Monoclinic AgSb3O6 from first principles

AgSb3O6 was built from CuBi3O6 (P-1; itself a constructed crystal) by replacing Cu by Ag, then replacing Bi by Sb.

The geometry is from PBEsol (our DFT code, 420 eV cutoff) under symmetry constraints. Values from the hybrid HSE06 (our DFT code) and the machine-learned potential MACE-MPA-0 follow a separate relaxation.

Computing times, on virtual CPUs of a shared AMD EPYC server
Method | k-points | One run
PBEsol (our DFT code) | 8×6×5 | 75 s on 1 CPU
r2SCAN (our DFT code) | 8×6×5 | 61 s on 1 CPU
MS-B86bl (VASP) | 8×6×5 | not given
DD-RSH-CAM (VASP) | 5×3×3 | not given
HSE06 (our DFT code) | 8×6×5 | 1.8 min on 6 CPUs
MACE-MPA-0 | n/a | under 1 s on 1 CPU
One run is the wall time to compute the 10-atom cell from scratch, at fixed geometry with those k-points, plus any analysis of its bands, orbitals and charges, which differs between methods. One run of DD-RSH-CAM (VASP) leaves out the run for its permittivity.

The cell's proportions changed by 24% as it relaxed. A machine-learned potential finds that this structure, once disturbed, distorts and gains at least 148 meV per atom. Spin-orbit coupling is left out of the properties listed below, though the crystal holds Sb.

The crystal is monoclinic, P2/m (No. 10), with a = 4.117 Å, b = 5.216 Å, c = 6.938 Å, β = 90.6°. Its sites are O 4o (0.009, 0.248, 0.777), 2j (1/2, 0.245, 0); Ag 1c (0, 0, 1/2); Sb 1a (0, 0, 0), 2n (0.599, 1/2, 0.233). Ag has 4 O at 2.32 Å.

At 0 K, PBEsol finds it unstable, with imaginary vibration at the zone centre (down to 215i cm⁻¹).

Property | Method and value
Band gap (eV) | PBEsol gives 0.71, HSE06 gives 2.12
Formation energy (eV/atom) | PBEsol gives −0.967, HSE06 gives −0.889, MACE-MPA-0 gives −1.131
Volume per atom (Å³) | PBEsol gives 14.90, HSE06 gives 15.65, MACE-MPA-0 gives 15.80
Harmonic-mean electron mass (m_e) | HSE06 gives 0.617
Harmonic-mean hole mass (m_e) | HSE06 gives 0.84
Highest TO phonon at Γ (cm⁻¹) | PBEsol gives 625, HSE06 gives 697, MACE-MPA-0 gives 610

In PBEsol the gap is nearly direct; the valence edge is mainly O p and Ag d. The hybrid DD-RSH-CAM in the program VASP disagrees on the band gap, giving 2.76 eV.